Relaxed structures: CsPbBr3

In CsPbBr3, every Pb atom was replaced by Ge, Sr or Sn. Each began in the structure of CsPbBr3, and the atoms and the lattice relaxed within its symmetry.

CsPbBr3 (P4/mbm), unstable to distortion according to a learned potential, relaxed in r2SCAN (VASP):
{"group": "P4/mbm", "cell": {"a": 8.217, "c": 6.04}, "sites": [["Br", "2b", 0, 0, 0.5], ["Br", "4g", 0.1879, 0.6879, 0], ["Cs", "2c", 0, 0.5, 0.5], ["Pb", "2a", 0, 0, 0]]}

CsPbBr3 (P4/mbm), unstable to distortion according to a learned potential, relaxed in PBEsol (VASP):
{"group": "P4/mbm", "cell": {"a": 8.106, "c": 5.974}, "sites": [["Br", "2b", 0, 0, 0.5], ["Br", "4g", 0.1839, 0.6839, 0], ["Cs", "2c", 0, 0.5, 0.5], ["Pb", "2a", 0, 0, 0]]}

CsPbBr3 (P4/mbm), unstable to distortion according to a learned potential, relaxed in revTPSS (VASP):
{"group": "P4/mbm", "cell": {"a": 8.257, "c": 6.023}, "sites": [["Br", "2b", 0, 0, 0.5], ["Br", "4g", 0.1924, 0.6924, 0], ["Cs", "2c", 0, 0.5, 0.5], ["Pb", "2a", 0, 0, 0]]}

CsPbBr3 (P4/mbm), unstable to distortion according to a learned potential, relaxed in PBEsol+D3 (SIESTA):
{"group": "P4/mbm", "cell": {"a": 8.029, "c": 5.966}, "sites": [["Br", "2b", 0, 0, 0.5], ["Br", "4g", 0.1814, 0.6814, 0], ["Cs", "2c", 0, 0.5, 0.5], ["Pb", "2a", 0, 0, 0]]}

CsGeBr3 (P4/mmm), unstable to distortion according to a learned potential, relaxed in r2SCAN (VASP):
{"group": "P4/mmm", "cell": {"a": 5.54, "c": 5.564}, "sites": [["Br", "1b", 0, 0, 0.5], ["Br", "2f", 0, 0.5, 0], ["Cs", "1d", 0.5, 0.5, 0.5], ["Ge", "1a", 0, 0, 0]]}

CsGeBr3 (P4/mmm), unstable to distortion according to a learned potential, relaxed in PBEsol (VASP):
{"group": "P4/mmm", "cell": {"a": 5.475, "c": 5.5}, "sites": [["Br", "1b", 0, 0, 0.5], ["Br", "2f", 0, 0.5, 0], ["Cs", "1d", 0.5, 0.5, 0.5], ["Ge", "1a", 0, 0, 0]]}

CsGeBr3 (P4/mmm), unstable to distortion according to a learned potential, relaxed in HSE06 (VASP):
{"group": "P4/mmm", "cell": {"a": 5.562, "c": 5.58}, "sites": [["Br", "1b", 0, 0, 0.5], ["Br", "2f", 0, 0.5, 0], ["Cs", "1d", 0.5, 0.5, 0.5], ["Ge", "1a", 0, 0, 0]]}

CsGeBr3 (P4/mmm), unstable to distortion according to a learned potential, relaxed in PBEsol+D3 (SIESTA):
{"group": "P4/mmm", "cell": {"a": 5.471, "c": 5.493}, "sites": [["Br", "1b", 0, 0, 0.5], ["Br", "2f", 0, 0.5, 0], ["Cs", "1d", 0.5, 0.5, 0.5], ["Ge", "1a", 0, 0, 0]]}

CsSrBr3 (P4/mbm), unstable to distortion according to a learned potential, relaxed in r2SCAN (VASP):
{"group": "P4/mbm", "cell": {"a": 8.245, "c": 6.072}, "sites": [["Br", "2b", 0, 0, 0.5], ["Br", "4g", 0.1846, 0.6846, 0], ["Cs", "2c", 0, 0.5, 0.5], ["Sr", "2a", 0, 0, 0]]}

CsSrBr3 (P4/mbm), unstable to distortion according to a learned potential, relaxed in PBEsol (VASP):
{"group": "P4/mbm", "cell": {"a": 8.126, "c": 6.009}, "sites": [["Br", "2b", 0, 0, 0.5], ["Br", "4g", 0.1798, 0.6798, 0], ["Cs", "2c", 0, 0.5, 0.5], ["Sr", "2a", 0, 0, 0]]}

CsSrBr3 (P4/mbm), unstable to distortion according to a learned potential, relaxed in HSE06 (VASP):
{"group": "P4/mbm", "cell": {"a": 8.296, "c": 6.079}, "sites": [["Br", "2b", 0, 0, 0.5], ["Br", "4g", 0.1855, 0.6855, 0], ["Cs", "2c", 0, 0.5, 0.5], ["Sr", "2a", 0, 0, 0]]}

CsSrBr3 (P4/mbm), unstable to distortion according to a learned potential, relaxed in PBEsol+D3 (SIESTA):
{"group": "P4/mbm", "cell": {"a": 8.015, "c": 5.966}, "sites": [["Br", "2b", 0, 0, 0.5], ["Br", "4g", 0.1803, 0.6803, 0], ["Cs", "2c", 0, 0.5, 0.5], ["Sr", "2a", 0, 0, 0]]}

CsSnBr3 (P4/mbm), relaxed in r2SCAN (VASP):
{"group": "P4/mbm", "cell": {"a": 8.157, "c": 5.904}, "sites": [["Br", "2b", 0, 0, 0.5], ["Br", "4g", 0.205, 0.705, 0], ["Cs", "2c", 0, 0.5, 0.5], ["Sn", "2a", 0, 0, 0]]}

CsSnBr3 (P4/mbm), relaxed in PBEsol (VASP):
{"group": "P4/mbm", "cell": {"a": 8.05, "c": 5.849}, "sites": [["Br", "2b", 0, 0, 0.5], ["Br", "4g", 0.1993, 0.6993, 0], ["Cs", "2c", 0, 0.5, 0.5], ["Sn", "2a", 0, 0, 0]]}

CsSnBr3 (P4/mbm), relaxed in revTPSS (VASP):
{"group": "P4/mbm", "cell": {"a": 8.194, "c": 5.9}, "sites": [["Br", "2b", 0, 0, 0.5], ["Br", "4g", 0.2092, 0.7092, 0], ["Cs", "2c", 0, 0.5, 0.5], ["Sn", "2a", 0, 0, 0]]}

CsSnBr3 (P4/mbm), relaxed in PBEsol+D3 (SIESTA):
{"group": "P4/mbm", "cell": {"a": 8.037, "c": 5.792}, "sites": [["Br", "2b", 0, 0, 0.5], ["Br", "4g", 0.2103, 0.7103, 0], ["Cs", "2c", 0, 0.5, 0.5], ["Sn", "2a", 0, 0, 0]]}

CsSnBr3 (P4/mbm), held on the lattice of CsPbBr3, relaxed in r2SCAN (VASP):
{"group": "P4/mbm", "cell": {"a": 8.217, "c": 6.04}, "sites": [["Br", "2b", 0, 0, 0.5], ["Br", "4g", 0.205, 0.705, 0], ["Cs", "2c", 0, 0.5, 0.5], ["Sn", "2a", 0, 0, 0]]}

CsSnBr3 (P4/mbm), held on the lattice of CsPbBr3, relaxed in PBEsol (VASP):
{"group": "P4/mbm", "cell": {"a": 8.106, "c": 5.974}, "sites": [["Br", "2b", 0, 0, 0.5], ["Br", "4g", 0.1996, 0.6996, 0], ["Cs", "2c", 0, 0.5, 0.5], ["Sn", "2a", 0, 0, 0]]}

CsSnBr3 (P4/mbm), held on the lattice of CsPbBr3, relaxed in HSE06 (VASP):
{"group": "P4/mbm", "cell": {"a": 8.266, "c": 6.047}, "sites": [["Br", "2b", 0, 0, 0.5], ["Br", "4g", 0.2067, 0.7067, 0], ["Cs", "2c", 0, 0.5, 0.5], ["Sn", "2a", 0, 0, 0]]}

CsSnBr3 (P4/mbm), held on the lattice of CsPbBr3, relaxed in PBEsol+D3 (SIESTA):
{"group": "P4/mbm", "cell": {"a": 8.029, "c": 5.967}, "sites": [["Br", "2b", 0, 0, 0.5], ["Br", "4g", 0.2013, 0.7013, 0], ["Cs", "2c", 0, 0.5, 0.5], ["Sn", "2a", 0, 0, 0]]}
